Relaxed structures: TeAsI

Biaxial strain was applied to TeAsI in the (100) plane. Positive strain is tensile. Indices refer to the conventional cell of the ordered crystal (P21/m). The atoms and the rest of the lattice relaxed, so that the only stress is the imposed one.

TeAsI (P21/m), -1.2% biaxial strain in the (100) plane, relaxed in HSE06+D3 (VASP):
{"group": "P2_1/m", "cell": {"a": 6.961, "b": 3.983, "c": 7.13, "beta": 92.45}, "sites": [["As", "2e", 0.2305, 0.75, 0.9993], ["I", "2e", 0.3951, 0.25, 0.7291], ["Te", "2e", 0.0901, 0.25, 0.2237]]}

TeAsI (P21/m), -1.2% biaxial strain in the (100) plane, relaxed in rev-vdW-DF2 (VASP):
{"group": "P2_1/m", "cell": {"a": 6.878, "b": 4.011, "c": 7.026, "beta": 91.46}, "sites": [["As", "2e", 0.0066, 0.25, 0.23], ["I", "2e", 0.2752, 0.25, 0.5959], ["Te", "2e", 0.2433, 0.75, 0.0831]]}

TeAsI (P21/m), -1.2% biaxial strain in the (100) plane, relaxed in r2SCAN+D3(BJ) (VASP):
{"group": "P2_1/m", "cell": {"a": 6.987, "b": 3.997, "c": 6.994, "beta": 91.61}, "sites": [["As", "2e", 0.0025, 0.25, 0.2294], ["I", "2e", 0.2737, 0.25, 0.5981], ["Te", "2e", 0.2335, 0.75, 0.0856]]}

TeAsI (P21/m), +1.2% biaxial strain in the (100) plane, relaxed in HSE06+D3 (VASP):
{"group": "P2_1/m", "cell": {"a": 6.924, "b": 4.08, "c": 7.129, "beta": 91.65}, "sites": [["As", "2e", 0.0003, 0.25, 0.2257], ["I", "2e", 0.2661, 0.25, 0.604], ["Te", "2e", 0.2283, 0.75, 0.0847]]}

TeAsI (P21/m), +1.2% biaxial strain in the (100) plane, relaxed in rev-vdW-DF2 (VASP):
{"group": "P2_1/m", "cell": {"a": 6.694, "b": 4.109, "c": 7.197, "beta": 91.13}, "sites": [["As", "2e", 0.0069, 0.25, 0.2258], ["I", "2e", 0.2711, 0.25, 0.596], ["Te", "2e", 0.2471, 0.75, 0.0806]]}

TeAsI (P21/m), +1.2% biaxial strain in the (100) plane, relaxed in r2SCAN+D3(BJ) (VASP):
{"group": "P2_1/m", "cell": {"a": 6.808, "b": 4.094, "c": 7.164, "beta": 91.13}, "sites": [["As", "2e", 0.0026, 0.25, 0.2246], ["I", "2e", 0.269, 0.25, 0.5981], ["Te", "2e", 0.2373, 0.75, 0.0824]]}

TeAsI (P21/m), +2.4% biaxial strain in the (100) plane, relaxed in HSE06+D3 (VASP):
{"group": "P2_1/m", "cell": {"a": 6.825, "b": 4.128, "c": 7.214, "beta": 91.33}, "sites": [["As", "2e", 0.0004, 0.25, 0.2233], ["I", "2e", 0.265, 0.25, 0.6058], ["Te", "2e", 0.2303, 0.75, 0.0819]]}

TeAsI (P21/m), +2.4% biaxial strain in the (100) plane, relaxed in rev-vdW-DF2 (VASP):
{"group": "P2_1/m", "cell": {"a": 6.603, "b": 4.157, "c": 7.282, "beta": 90.96}, "sites": [["As", "2e", 0.007, 0.25, 0.2238], ["I", "2e", 0.2696, 0.25, 0.597], ["Te", "2e", 0.2489, 0.75, 0.0791]]}

TeAsI (P21/m), +2.4% biaxial strain in the (100) plane, relaxed in r2SCAN+D3(BJ) (VASP):
{"group": "P2_1/m", "cell": {"a": 6.722, "b": 4.142, "c": 7.249, "beta": 90.94}, "sites": [["As", "2e", 0.0025, 0.25, 0.2224], ["I", "2e", 0.2677, 0.25, 0.5999], ["Te", "2e", 0.2387, 0.75, 0.0804]]}

TeAsI (P21/m), +2.4% biaxial strain in the (100) plane, other dimensions held, relaxed in HSE06+D3 (VASP):
{"group": "P2_1/m", "cell": {"a": 7.024, "b": 4.128, "c": 7.214, "beta": 92.03}, "sites": [["As", "2e", 0.0011, 0.75, 0.7761], ["I", "2e", 0.2609, 0.25, 0.6088], ["Te", "2e", 0.2229, 0.75, 0.0859]]}

TeAsI (P21/m), +2.4% biaxial strain in the (100) plane, other dimensions held, relaxed in rev-vdW-DF2 (VASP):
{"group": "P2_1/m", "cell": {"a": 6.785, "b": 4.157, "c": 7.282, "beta": 91.28}, "sites": [["As", "2e", 0.0052, 0.25, 0.2245], ["I", "2e", 0.2668, 0.25, 0.5981], ["Te", "2e", 0.2414, 0.75, 0.0814]]}

TeAsI (P21/m), +2.4% biaxial strain in the (100) plane, other dimensions held, relaxed in r2SCAN+D3(BJ) (VASP):
{"group": "P2_1/m", "cell": {"a": 6.895, "b": 4.142, "c": 7.249, "beta": 91.38}, "sites": [["As", "2e", 0.0008, 0.25, 0.223], ["I", "2e", 0.2652, 0.25, 0.6017], ["Te", "2e", 0.232, 0.75, 0.0833]]}
